Relaxed point defects in TlAgPbAs2S5 (P-1)

Each is one defect in a periodic cell, named by the atoms that it adds and removes. Nearby atoms may have rearranged, and its site needn't be the most stable one. Unless it was free, the lattice is the bulk crystal's, which may come from another functional.

Sn in place of one As atom (Ag6As11Pb6S30SnTl6, charge +2, atomic moments summing to 0.7 μB), loosely relaxed in r2SCAN+rVV10:
60
Lattice="-5.5226 3.2673 8.1304 -6.9217 4.2491 -8.2997 -11.0673 -7.3155 -0.1216" pbc="T T T"
S -14.283 -1.27 -7.591
As -11.203 1.211 -7.244
S -16.937 -3.378 -6.198
As -17.312 -1.18 -5.798
S -9.903 2.15 -5.624
Tl -14.394 0.741 -5.237
S -19.415 -1.241 -5.052
Ag -14.751 -3.699 -4.967
S -11.558 -1.298 -4.913
Ag -10.907 0.814 -3.593
S -14.378 -1.698 -3.477
Tl -7.742 3.428 -3.55
Tl -11.314 -3.781 -3.18
As -16.489 -1.7 -2.732
S -5.01 2.132 -2.695
As -8.524 -1.767 -2.647
S -16.769 0.469 -2.269
S -8.795 0.414 -2.193
S -12.498 1.96 -2.016
Sn -10.568 3.851 -1.713
As -14.689 -4.278 -1.282
S -11.638 -1.731 -0.854
S -19.49 -1.535 -0.913
Pb -14.003 -0.251 -0.86
Pb -21.678 0.287 -0.926
Pb -5.931 -0.017 -0.842
S -15.973 -2.478 -0.576
S -7.976 -2.441 -0.497
S -12.451 5.175 -0.514
S -11.914 1.832 -0.027
S -10.917 -4.804 0.331
S -7.702 2.626 0.287
S -15.445 2.661 0.269
Pb -9.79 0.059 0.486
Pb -17.596 0.281 0.639
S -4.109 1.775 0.643
Pb -1.865 0.082 0.731
As -12.114 -2.931 0.987
As -8.828 4.511 1.035
S -6.912 -0.285 1.994
S -14.688 -0.244 2.05
S -18.467 -1.955 2.421
As -7.213 1.891 2.414
As -14.984 1.95 2.435
S -10.68 -2.035 2.468
Tl -12.001 3.759 2.647
Tl -15.394 -3.408 2.778
Ag -4.673 -0.375 3.061
S -9.319 1.88 3.181
Ag -12.472 -0.529 3.259
Ag -8.754 3.867 4.627
Ag -11.988 -3.496 4.703
S -11.97 1.512 4.667
S -4.306 1.414 4.768
Tl -9.219 -0.506 5.06
S -13.738 -1.909 5.445
As -6.395 1.435 5.737
S -6.656 3.646 6.006
As -12.34 -1.066 6.997
S -9.23 1.5 7.426

Pd in place of one As atom (Ag6As11Pb6PdS30Tl6, charge -1), loosely relaxed in r2SCAN+rVV10:
60
Lattice="-5.5226 3.2673 8.1304 -6.9217 4.2491 -8.2997 -11.0673 -7.3155 -0.1216" pbc="T T T"
As -11.13 1.229 -7.211
S -16.889 -3.312 -6.191
As -17.342 -1.168 -5.734
S -9.736 2.143 -5.694
Tl -14.411 0.833 -5.299
Ag -11.673 3.631 -5.16
S -11.414 -1.443 -5.059
Ag -14.677 -3.632 -5.024
S -19.454 -1.322 -4.97
Ag -10.767 0.548 -3.647
S -14.265 -1.648 -3.536
Tl -11.311 -3.77 -3.17
S -11.32 5.205 -3.233
S -12.675 1.907 -3.022
Tl -8.377 3.593 -2.932
As -16.378 -1.689 -2.793
S -4.999 2.202 -2.739
As -8.469 -1.824 -2.621
S -16.722 0.49 -2.367
S -8.764 0.362 -2.176
Pd -11.78 3.477 -1.541
As -14.682 -4.229 -1.314
Pb -13.675 0.192 -1.09
S -11.524 -1.678 -0.869
S -19.474 -1.527 -0.901
Pb -5.93 0.03 -0.906
Pb -21.663 0.228 -0.88
S -3.735 -1.721 -0.688
S -15.92 -2.422 -0.638
S -7.892 -2.491 -0.48
S -12.46 5.355 -0.276
S -15.453 2.661 0.147
S -11.954 2.018 0.267
S -7.745 2.647 0.28
S -10.942 -4.792 0.385
Pb -17.451 0.204 0.525
Pb -9.853 0.323 0.522
S -19.666 1.948 0.478
S -4.127 1.826 0.617
Pb -1.875 0.096 0.803
As -12.082 -2.845 0.965
As -8.862 4.542 1.031
S -14.556 -0.313 1.909
S -6.871 -0.247 1.901
As -14.844 1.856 2.283
S -18.431 -1.954 2.391
As -7.103 1.921 2.401
S -10.642 -2.039 2.476
Tl -12.057 3.85 2.66
Tl -15.243 -3.695 2.994
Ag -12.419 -0.499 3.231
S -9.161 1.905 3.27
Ag -11.993 -3.509 4.706
S -11.921 1.51 4.666
Ag -8.687 3.957 4.657
Tl -9.065 -0.543 5.066
S -13.719 -1.891 5.425
As -6.472 1.403 5.954
S -6.573 3.664 6.007
As -12.259 -1.083 6.952

Pd in place of one As atom (Ag6As11Pb6PdS30Tl6, charge +1), loosely relaxed in r2SCAN+rVV10:
60
Lattice="-5.5226 3.2673 8.1304 -6.9217 4.2491 -8.2997 -11.0673 -7.3155 -0.1216" pbc="T T T"
S -14.211 -1.278 -7.61
As -11.185 1.249 -7.116
S -17.06 -3.431 -6.223
As -17.457 -1.273 -5.779
S -10.041 2.371 -5.525
Tl -14.542 0.769 -5.32
Ag -14.785 -3.633 -5.092
S -11.56 -1.451 -5.029
S -19.56 -1.273 -5
Ag -11.979 3.788 -4.576
Ag -10.994 0.559 -3.652
S -14.35 -1.665 -3.554
Tl -11.312 -3.882 -3.161
Tl -8.091 3.597 -3.108
As -16.44 -1.656 -2.775
S -5.055 2.248 -2.779
S -11.5 5.531 -2.753
As -8.454 -1.831 -2.703
S -12.866 2.007 -2.749
S -16.71 0.529 -2.355
S -8.868 0.327 -2.25
As -14.666 -4.206 -1.403
As -11.27 2.698 -1.305
S -19.51 -1.456 -0.991
Pb -13.843 -0.059 -0.891
Pb -5.881 0.012 -0.946
Pb -21.661 0.426 -0.908
S -12.054 4.809 -0.884
S -11.588 -1.718 -0.832
S -15.904 -2.398 -0.609
S -7.887 -2.441 -0.522
S -7.995 2.62 0.108
S -11.026 -4.826 0.333
S -15.206 2.878 0.415
Pb -17.56 0.182 0.52
S -4.039 1.804 0.501
Pb -9.679 -0.032 0.603
Pb -1.906 -0.025 0.592
S -11.875 1.732 0.612
As -8.943 4.596 0.92
As -12.112 -2.909 1.005
S -6.689 -0.125 1.9
S -14.615 -0.304 1.978
As -6.921 2.109 2.14
S -18.484 -1.919 2.284
S -10.667 -2.099 2.522
As -14.951 1.858 2.509
Tl -15.17 -3.471 2.73
Tl -12.345 3.946 2.898
Ag -12.394 -0.463 3.176
S -8.742 1.986 3.488
S -11.877 1.518 4.637
Ag -8.59 4.23 4.679
Ag -12.017 -3.567 4.755
Pd -6.659 1.724 4.773
Tl -8.865 -0.637 5.292
S -13.702 -1.904 5.464
S -6.555 3.708 5.989
As -12.256 -1.066 6.983
S -9.252 1.46 7.451

Pd in place of one As atom (Ag6As11Pb6PdS30Tl6, charge +3), loosely relaxed in r2SCAN+rVV10:
60
Lattice="-5.5226 3.2673 8.1304 -6.9217 4.2491 -8.2997 -11.0673 -7.3155 -0.1216" pbc="T T T"
S -14.194 -1.301 -7.595
As -11.063 1.296 -7.454
S -16.977 -3.423 -6.114
As -17.387 -1.254 -5.71
S -9.902 2.252 -5.728
Tl -14.481 0.776 -5.349
Ag -14.646 -3.574 -5.176
S -19.538 -1.373 -5.012
S -11.484 -1.276 -4.976
Ag -11.983 3.086 -4.703
Ag -10.658 0.752 -3.674
S -14.262 -1.648 -3.609
Tl -11.346 -3.679 -3.183
Tl -7.996 3.527 -3.058
As -16.344 -1.762 -2.812
S -4.856 2.207 -2.802
As -8.482 -1.823 -2.688
S -13.267 3.131 -2.649
S -16.759 0.379 -2.32
S -8.796 0.361 -2.096
As -14.517 -4.27 -1.383
As -11.457 3.347 -1.214
Pb -5.811 0.044 -1.079
Pb -13.759 0.023 -0.961
S -19.465 -1.659 -0.889
S -11.61 -1.728 -0.806
Pb -21.62 0.162 -0.808
S -15.717 -2.433 -0.667
S -7.936 -2.485 -0.566
S -12.573 5.138 -0.355
S -15.438 2.678 0.187
S -10.931 -4.861 0.377
S -11.843 1.845 0.384
Pb -17.556 0.164 0.503
S -4.055 1.765 0.494
S -7.93 2.463 0.475
Pb -9.699 -0.035 0.634
As -12.156 -3.001 0.973
Pb -1.822 0.162 0.969
As -8.887 4.483 1.092
S -6.623 -0.333 1.718
S -14.623 -0.175 1.799
As -6.698 1.812 2.322
As -14.935 2.001 2.33
S -18.425 -2.006 2.396
Tl -15.189 -3.246 2.491
S -10.807 -2.184 2.55
Tl -12.234 3.923 2.74
Ag -12.535 -0.51 3.142
S -8.312 1.559 3.928
Ag -8.71 3.935 4.405
S -11.943 1.502 4.552
Ag -12.056 -3.621 4.813
S -4.98 2.38 5.019
Tl -9.691 -0.872 5.113
S -13.831 -2.019 5.445
S -6.386 3.576 5.891
Pd -6.877 1.252 5.951
As -12.393 -1.15 6.937
S -9.023 1.435 7.128

Pd in place of one As atom (Ag6As11Pb6PdS30Tl6, charge -3), relaxed in r2SCAN+rVV10:
60
Lattice="-5.5226 3.2673 8.1304 -6.9217 4.2491 -8.2997 -11.0673 -7.3155 -0.1216" pbc="T T T"
S -14.209 -1.28 -7.686
As -11.305 1.187 -6.994
S -16.848 -3.425 -6.445
As -17.107 -1.245 -6.074
S -9.908 2.098 -5.516
Tl -14.52 0.776 -5.348
S -19.125 -1.258 -5.136
Ag -14.743 -3.667 -5.031
S -11.538 -1.518 -4.845
Ag -11.778 3.61 -4.594
S -10.682 5.62 -3.622
S -14.419 -1.673 -3.525
Ag -11.047 0.529 -3.439
Tl -11.34 -4.139 -3.112
Tl -8.296 3.687 -3.058
As -8.475 -1.786 -2.672
As -16.488 -1.661 -2.663
S -12.867 2.056 -2.696
S -5.202 2.307 -2.651
S -16.672 0.538 -2.25
S -8.82 0.374 -2.238
Pb -21.827 -0.088 -1.386
As -14.706 -4.237 -1.348
As -11.477 3.117 -1.217
S -11.596 -1.717 -0.91
S -19.438 -1.438 -0.93
Pb -13.78 -0.008 -0.833
Pb -6.039 0.14 -0.693
S -12.61 4.977 -0.692
S -7.951 -2.472 -0.502
S -15.837 -2.385 -0.524
S -3.938 -1.759 -0.469
S -7.953 2.684 -0.061
S -10.938 -4.812 0.122
S -15.563 2.666 0.36
Pb -1.901 -0.044 0.57
Pb -17.614 0.215 0.592
S -4.04 1.802 0.592
S -11.942 1.883 0.63
Pb -9.538 0.44 0.783
As -12.013 -2.92 0.924
As -8.9 4.452 0.889
S -14.585 -0.273 2.029
S -6.771 -0.214 2.114
S -18.521 -2.013 2.348
S -10.571 -2.049 2.433
As -14.983 1.878 2.493
Tl -15.015 -3.629 2.841
Tl -12.313 4.066 2.819
As -6.85 1.917 2.956
Ag -12.306 -0.448 3.22
S -9.102 1.924 3.234
Ag -9.038 4.129 4.438
Ag -11.826 -3.461 4.557
S -11.909 1.568 4.674
Pd -6.152 1.482 5.231
Tl -8.596 -0.215 5.343
S -13.616 -1.926 5.379
S -7.121 3.536 5.993
As -12.247 -1.049 6.956

Pd in place of one As atom (Ag6As11Pb6PdS30Tl6, charge -2, atomic moments summing to 0.8 μB), loosely relaxed in r2SCAN+rVV10:
60
Lattice="-5.5226 3.2673 8.1304 -6.9217 4.2491 -8.2997 -11.0673 -7.3155 -0.1216" pbc="T T T"
As -11.178 1.262 -7.17
S -16.889 -3.375 -6.357
As -17.299 -1.217 -5.877
S -9.729 2.113 -5.689
Tl -14.557 0.72 -5.395
Ag -11.557 3.722 -5.116
Ag -14.749 -3.626 -5.017
S -19.344 -1.363 -5.03
S -11.545 -1.234 -4.883
S -14.349 -1.641 -3.531
Tl -11.194 -3.798 -3.303
S -12.976 2.192 -3.323
Ag -11.083 0.642 -3.135
As -8.449 -1.838 -2.672
As -16.42 -1.732 -2.688
S -4.938 2.207 -2.739
Tl -9.409 3.544 -2.585
S -8.748 0.355 -2.316
S -16.746 0.465 -2.256
As -14.59 -4.256 -1.324
Pd -12.001 2.703 -1.276
Pb -21.615 0.168 -1.034
Pb -13.64 0.305 -0.96
S -19.409 -1.552 -0.865
S -11.52 -1.631 -0.917
Pb -5.871 0.01 -0.921
S -15.771 -2.415 -0.555
S -12.334 4.977 -0.589
S -7.926 -2.495 -0.508
S -10.946 -4.797 0.26
S -15.556 2.633 0.262
S -7.708 2.655 0.25
S -19.719 1.913 0.416
Pb -17.519 0.197 0.586
Pb -9.716 0.218 0.614
S -4.009 1.746 0.565
Pb -1.79 -0.086 0.719
As -12.058 -2.851 0.89
S -11.874 1.761 0.896
As -8.87 4.499 1.048
S -6.767 -0.23 1.871
S -14.785 -0.22 2.114
S -18.493 -1.982 2.447
As -7.019 1.941 2.363
As -14.99 1.982 2.442
S -10.669 -2.025 2.452
Tl -15.05 -3.499 2.674
Ag -12.379 -0.28 2.875
Tl -12.113 3.941 2.888
S -9.065 1.846 3.263
S -4.229 1.517 4.642
Ag -11.974 -3.599 4.699
S -11.881 1.453 4.691
Ag -8.686 3.86 4.732
Tl -8.94 -0.595 5.069
S -13.663 -1.928 5.384
As -6.221 1.361 5.695
S -6.552 3.575 6.053
As -12.259 -1.085 6.921
S -9.23 1.489 7.429

Pd in place of one As atom (Ag6As11Pb6PdS30Tl6, atomic moments summing to 0.8 μB), loosely relaxed in r2SCAN+rVV10:
60
Lattice="-5.5226 3.2673 8.1304 -6.9217 4.2491 -8.2997 -11.0673 -7.3155 -0.1216" pbc="T T T"
S -14.218 -1.336 -7.657
As -11.135 1.282 -7.182
S -16.929 -3.347 -6.231
As -17.328 -1.172 -5.817
S -9.718 2.176 -5.675
Tl -14.427 0.752 -5.351
Ag -11.644 3.648 -5.159
Ag -14.705 -3.637 -5.044
S -19.431 -1.29 -5.025
S -11.453 -1.116 -4.855
S -14.304 -1.661 -3.531
Tl -11.313 -3.683 -3.29
Ag -10.918 0.879 -3.26
S -11.232 5.122 -3.189
Tl -7.963 3.564 -3.11
S -12.997 2.035 -2.947
As -8.483 -1.797 -2.658
As -16.388 -1.698 -2.744
S -4.935 2.177 -2.733
S -16.743 0.48 -2.318
S -8.734 0.402 -2.23
Pd -11.616 3.362 -1.571
As -14.635 -4.238 -1.307
Pb -13.758 0.152 -0.956
S -11.549 -1.658 -0.895
S -19.42 -1.564 -0.925
Pb -5.9 -0.006 -0.903
Pb -21.633 0.159 -0.928
S -3.702 -1.731 -0.699
S -15.882 -2.431 -0.595
S -7.95 -2.469 -0.501
S -12.519 5.134 -0.352
S -15.503 2.658 0.238
S -10.927 -4.791 0.31
S -11.892 1.931 0.264
S -7.701 2.617 0.271
Pb -17.52 0.195 0.514
Pb -9.775 0.229 0.53
S -4.094 1.799 0.608
Pb -1.869 0.086 0.791
As -12.09 -2.871 0.912
As -8.843 4.495 0.997
S -6.83 -0.268 1.909
S -14.735 -0.191 2.052
S -18.461 -1.976 2.39
As -7.078 1.906 2.395
As -14.927 2.012 2.401
S -10.704 -2.034 2.462
Tl -11.994 3.78 2.683
Tl -15.163 -3.577 2.845
Ag -12.522 -0.536 3.212
S -9.147 1.886 3.244
Ag -11.977 -3.481 4.675
S -11.922 1.464 4.666
Ag -8.63 3.918 4.659
Tl -9.155 -0.533 5.062
S -13.76 -1.932 5.446
As -6.433 1.392 5.862
S -6.475 3.617 5.968
As -12.317 -1.08 6.954

Pd in place of one As atom (Ag6As11Pb6PdS30Tl6, charge +2, atomic moments summing to 0.7 μB), loosely relaxed in r2SCAN+rVV10:
60
Lattice="-5.5226 3.2673 8.1304 -6.9217 4.2491 -8.2997 -11.0673 -7.3155 -0.1216" pbc="T T T"
S -14.231 -1.337 -7.664
As -10.978 1.227 -7.305
S -17.006 -3.414 -6.292
As -17.416 -1.268 -5.721
S -9.857 2.213 -5.653
Tl -14.491 0.729 -5.413
S -11.509 -1.227 -5.153
Ag -14.764 -3.56 -5.137
S -19.537 -1.296 -4.97
Ag -11.768 3.55 -4.79
S -14.308 -1.665 -3.54
Ag -10.974 0.486 -3.368
Tl -11.348 -3.738 -3.222
Tl -8.13 3.609 -3.058
S -12.931 1.987 -2.855
As -16.412 -1.719 -2.781
As -8.404 -1.831 -2.715
S -5.024 2.261 -2.723
S -16.747 0.448 -2.308
S -8.779 0.342 -2.207
As -11.34 2.705 -1.49
As -14.652 -4.203 -1.321
S -12.229 5.006 -1.3
Pb -5.864 0.099 -0.963
Pb -21.704 0.413 -0.984
S -19.572 -1.582 -0.918
Pb -13.866 -0.055 -0.904
S -11.593 -1.717 -0.835
S -15.89 -2.383 -0.605
S -7.864 -2.448 -0.541
S -15.073 2.849 0.211
S -10.942 -4.788 0.415
S -7.91 2.547 0.444
Pb -17.561 0.161 0.521
S -11.843 1.807 0.461
Pb -9.663 -0.054 0.604
S -4.122 1.86 0.597
Pb -1.922 0.162 0.7
As -12.126 -2.907 1
As -8.948 4.55 1.051
S -6.739 -0.229 1.913
S -14.642 -0.212 1.955
S -18.475 -1.909 2.34
As -14.887 1.975 2.393
As -6.849 1.953 2.39
S -10.71 -2.097 2.541
Tl -15.202 -3.39 2.809
Tl -12.165 3.967 2.813
Ag -12.434 -0.428 3.127
S -8.576 1.879 3.865
S -11.834 1.53 4.613
Ag -8.557 4.274 4.58
Ag -12.026 -3.576 4.777
Tl -9.255 -0.87 5.127
S -4.929 1.289 5.065
S -13.693 -1.863 5.408
Pd -7.187 1.476 5.778
S -17.7 -3.338 6.068
As -12.265 -1.083 6.96
S -9.099 1.545 7.244

Mg in place of one As atom (Ag6As11MgPb6S30Tl6, charge -1), relaxed in r2SCAN+rVV10:
60
Lattice="-5.5226 3.2673 8.1304 -6.9217 4.2491 -8.2997 -11.0673 -7.3155 -0.1216" pbc="T T T"
As -11.147 1.271 -7.232
S -16.954 -3.355 -6.197
As -17.325 -1.165 -5.817
S -9.731 2.152 -5.718
Tl -14.483 0.77 -5.374
Ag -14.703 -3.619 -5.067
S -19.422 -1.263 -5.038
S -11.524 -1.224 -4.978
Ag -11.633 3.551 -4.935
S -14.284 -1.669 -3.538
Ag -11.006 0.799 -3.413
Tl -11.303 -3.7 -3.289
Tl -7.821 3.53 -3.28
S -11.149 5.357 -3.245
S -13.074 2.079 -3
As -8.53 -1.777 -2.663
As -16.356 -1.708 -2.739
S -4.944 2.157 -2.712
S -8.831 0.413 -2.259
S -16.738 0.465 -2.326
Mg -11.694 3.306 -1.48
As -14.641 -4.258 -1.27
S -11.534 -1.675 -0.888
S -19.46 -1.649 -0.926
Pb -5.945 0.001 -0.871
Pb -21.668 0.091 -0.948
Pb -13.636 0.259 -0.938
S -3.746 -1.714 -0.739
S -15.841 -2.409 -0.594
S -7.976 -2.48 -0.511
S -12.695 5.224 -0.377
S -15.503 2.654 0.193
S -10.903 -4.789 0.308
S -7.657 2.596 0.305
S -11.744 1.846 0.44
S -19.741 1.893 0.42
Pb -17.522 0.187 0.511
Pb -9.717 0.126 0.594
S -4.126 1.788 0.622
Pb -1.858 0.036 0.746
As -12.1 -2.888 0.914
As -8.837 4.449 1.028
S -6.762 -0.301 1.969
S -14.731 -0.225 2.021
S -18.467 -1.969 2.396
As -7.065 1.865 2.431
As -14.965 1.963 2.376
S -10.724 -2.033 2.477
Tl -12.035 3.745 2.68
Tl -15.3 -3.68 2.979
Ag -12.525 -0.51 3.206
S -9.138 1.83 3.26
Ag -8.679 3.9 4.624
S -11.964 1.486 4.677
Ag -12.018 -3.559 4.787
Tl -9.056 -0.598 5.087
S -13.79 -1.957 5.418
As -6.382 1.43 5.78
S -6.52 3.662 5.944
As -12.342 -1.101 6.918

Mg in place of one As atom (Ag6As11MgPb6S30Tl6, charge +1), loosely relaxed in r2SCAN+rVV10:
60
Lattice="-5.5226 3.2673 8.1304 -6.9217 4.2491 -8.2997 -11.0673 -7.3155 -0.1216" pbc="T T T"
S -14.267 -1.389 -7.632
As -11.138 1.23 -7.245
S -16.963 -3.369 -6.197
As -17.322 -1.165 -5.825
S -9.769 2.141 -5.685
Tl -14.404 0.741 -5.366
S -19.421 -1.221 -5.064
Ag -11.54 3.745 -5.133
Ag -14.763 -3.686 -4.964
S -11.474 -1.28 -4.946
Ag -10.839 0.901 -3.656
S -14.359 -1.65 -3.505
Tl -7.815 3.481 -3.511
Tl -11.331 -3.778 -3.167
As -16.477 -1.673 -2.754
S -5.032 2.174 -2.685
As -8.517 -1.815 -2.621
S -16.814 0.477 -2.287
S -8.766 0.373 -2.189
S -12.364 2.078 -2.098
Mg -10.9 4.054 -1.51
As -14.712 -4.249 -1.256
Pb -13.918 -0.139 -0.978
S -11.601 -1.679 -0.857
Pb -21.746 0.175 -0.937
S -8.806 5.301 -0.931
Pb -5.964 -0.009 -0.813
S -3.75 -1.738 -0.718
S -15.952 -2.39 -0.6
S -7.955 -2.49 -0.465
S -12.703 5.299 -0.45
S -11.599 2.044 -0.118
S -15.404 2.65 0.234
S -10.914 -4.802 0.289
S -7.624 2.576 0.387
Pb -9.708 0.078 0.475
Pb -1.871 0.11 0.693
Pb -17.449 0.355 0.686
S -4.163 1.821 0.651
As -12.104 -2.922 0.961
As -8.883 4.336 1.112
S -14.622 -0.226 2
S -6.84 -0.34 2.072
S -18.488 -1.882 2.301
As -14.891 1.961 2.407
S -10.677 -2.092 2.47
As -7.147 1.833 2.522
Tl -11.989 3.76 2.729
Tl -15.419 -3.473 2.88
S -9.274 1.858 3.234
Ag -12.463 -0.601 3.307
Ag -8.795 3.92 4.599
Ag -12.029 -3.469 4.686
S -11.961 1.461 4.693
S -4.342 1.338 4.842
Tl -9.257 -0.512 5.078
S -13.802 -1.923 5.454
As -6.463 1.448 5.732
S -6.669 3.69 5.943
As -12.356 -1.128 6.981

Mg in place of one As atom (Ag6As11MgPb6S30Tl6, atomic moments summing to 0.7 μB), relaxed in r2SCAN+rVV10:
60
Lattice="-5.5226 3.2673 8.1304 -6.9217 4.2491 -8.2997 -11.0673 -7.3155 -0.1216" pbc="T T T"
As -11.163 1.262 -7.202
S -16.965 -3.349 -6.19
As -17.346 -1.165 -5.797
S -9.755 2.149 -5.668
Tl -14.577 0.784 -5.374
Ag -14.737 -3.637 -5.018
S -11.467 -1.278 -4.995
S -19.436 -1.246 -5.009
Ag -11.688 3.55 -4.953
S -14.253 -1.638 -3.556
Ag -10.941 0.844 -3.528
Tl -11.308 -3.722 -3.257
Tl -7.809 3.536 -3.263
S -11.181 5.369 -3.251
S -13.031 2.066 -3.053
As -16.332 -1.671 -2.771
S -4.949 2.163 -2.723
As -8.55 -1.769 -2.635
S -16.717 0.492 -2.321
S -8.865 0.418 -2.203
Mg -11.666 3.354 -1.528
As -14.645 -4.249 -1.288
Pb -13.598 0.24 -0.955
S -11.547 -1.688 -0.876
S -19.469 -1.647 -0.925
Pb -5.958 0.02 -0.876
Pb -21.671 0.084 -0.932
S -3.774 -1.694 -0.685
S -15.85 -2.399 -0.632
S -7.999 -2.472 -0.488
S -12.705 5.228 -0.364
S -15.496 2.685 0.18
S -10.917 -4.774 0.331
S -7.652 2.616 0.348
S -19.752 1.906 0.437
S -11.73 1.878 0.389
Pb -17.52 0.215 0.527
Pb -9.74 0.143 0.613
S -4.136 1.813 0.615
Pb -1.872 0.075 0.744
As -12.122 -2.886 0.94
As -8.832 4.477 1.044
S -14.649 -0.225 1.893
S -6.795 -0.288 1.974
As -14.917 1.953 2.326
S -18.461 -1.948 2.414
S -10.745 -2.009 2.494
As -7.106 1.875 2.469
Tl -12.01 3.743 2.67
Tl -15.275 -3.667 2.962
Ag -12.581 -0.554 3.328
S -9.186 1.84 3.272
Ag -8.646 3.951 4.568
S -11.983 1.51 4.704
Ag -11.987 -3.512 4.779
Tl -9.081 -0.553 5.138
S -13.794 -1.942 5.424
As -6.405 1.45 5.807
S -6.555 3.681 5.992
As -12.355 -1.084 6.941

Mg in place of one As atom (Ag6As11MgPb6S30Tl6, charge +3), loosely relaxed in r2SCAN+rVV10:
60
Lattice="-5.5226 3.2673 8.1304 -6.9217 4.2491 -8.2997 -11.0673 -7.3155 -0.1216" pbc="T T T"
S -14.257 -1.365 -7.531
As -11.227 1.133 -7.096
S -17.105 -3.516 -6.107
As -17.473 -1.361 -5.59
S -9.971 2.076 -5.472
Tl -14.459 0.75 -5.272
Ag -14.797 -3.694 -5.027
Ag -11.824 3.649 -5.046
S -11.483 -1.45 -4.881
S -19.627 -1.335 -4.838
S -14.359 -1.712 -3.528
Ag -11.036 0.546 -3.385
Tl -7.54 2.935 -3.256
Tl -11.475 -3.816 -3.024
Mg -9.762 4.827 -2.768
As -16.46 -1.723 -2.747
S -4.868 2.07 -2.733
As -8.529 -1.883 -2.601
S -12.695 2.212 -2.585
S -16.735 0.448 -2.282
S -8.859 0.276 -2.096
S -11.356 3.211 -1.349
As -14.684 -4.314 -1.198
S -19.581 -1.539 -1.018
Pb -13.894 -0.127 -1.042
Pb -5.92 -0.1 -0.866
Pb -21.769 0.422 -0.797
S -11.622 -1.751 -0.73
S -15.896 -2.443 -0.59
S -3.738 -1.833 -0.555
S -12.381 4.82 -0.555
S -8.006 -2.528 -0.442
S -7.905 2.62 0.116
S -15.418 2.633 0.353
S -11.109 -4.92 0.556
Pb -9.717 0.025 0.746
Pb -17.471 0.292 0.662
S -4.23 1.802 0.708
As -8.975 4.489 0.915
Pb -2.086 0.012 0.978
As -12.137 -2.908 1.125
S -7.03 -0.259 1.854
S -14.467 -0.188 1.9
As -7.186 1.97 2.226
S -18.567 -1.975 2.28
As -14.895 1.932 2.495
S -10.617 -2.117 2.578
Tl -15.45 -3.165 2.683
Tl -11.794 3.557 2.817
S -9.217 1.892 3.22
Ag -12.435 -0.583 3.296
S -4.718 1.592 4.464
Ag -8.488 3.899 4.579
Ag -11.996 -3.503 4.752
S -11.925 1.386 4.783
Tl -9.181 -0.553 5.177
S -13.777 -1.971 5.526
As -6.522 1.425 5.796
S -6.693 3.576 6.314
As -12.346 -1.126 7.054

Mg in place of one As atom (Ag6As11MgPb6S30Tl6, charge +2, atomic moments summing to 0.7 μB), loosely relaxed in r2SCAN+rVV10:
60
Lattice="-5.5226 3.2673 8.1304 -6.9217 4.2491 -8.2997 -11.0673 -7.3155 -0.1216" pbc="T T T"
As -11.184 1.188 -7.25
S -17.001 -3.378 -6.214
As -17.335 -1.177 -5.825
S -9.857 2.139 -5.674
Tl -14.514 0.753 -5.357
Ag -11.554 3.83 -5.163
S -19.438 -1.211 -5.079
Ag -14.811 -3.69 -4.972
S -11.427 -1.321 -4.97
Ag -10.686 0.77 -3.621
S -14.343 -1.654 -3.537
Tl -7.865 3.52 -3.496
Tl -11.395 -3.761 -3.137
As -16.465 -1.681 -2.791
S -5.04 2.177 -2.691
As -8.495 -1.837 -2.57
S -16.804 0.473 -2.317
S -8.709 0.357 -2.137
S -12.163 2.043 -2.104
Mg -10.864 4.112 -1.532
As -14.71 -4.261 -1.271
S -19.842 -1.976 -1.053
Pb -13.926 -0.132 -1.002
Pb -21.779 0.185 -0.933
S -11.608 -1.669 -0.849
Pb -5.925 0.021 -0.796
S -3.756 -1.755 -0.7
S -15.911 -2.366 -0.629
S -12.712 5.272 -0.456
S -7.903 -2.487 -0.426
S -11.56 2.054 -0.11
S -15.399 2.657 0.207
S -10.913 -4.783 0.292
S -7.616 2.597 0.407
S -19.79 1.844 0.509
Pb -9.72 0.04 0.566
Pb -1.872 0.082 0.665
Pb -17.452 0.322 0.667
S -4.148 1.834 0.657
As -12.124 -2.923 0.96
As -8.903 4.35 1.101
S -14.561 -0.237 1.929
S -6.872 -0.324 2.057
S -18.515 -1.873 2.302
As -14.853 1.942 2.353
S -10.685 -2.056 2.458
As -7.188 1.843 2.539
Tl -12.038 3.779 2.786
Tl -15.49 -3.412 2.86
S -9.326 1.838 3.219
Ag -12.48 -0.632 3.376
Ag -8.799 3.946 4.533
Ag -12.04 -3.501 4.721
S -11.956 1.46 4.706
S -4.34 1.365 4.827
Tl -9.206 -0.506 5.102
S -13.796 -1.92 5.457
As -6.452 1.464 5.735
S -6.705 3.696 5.93
As -12.354 -1.158 7.005
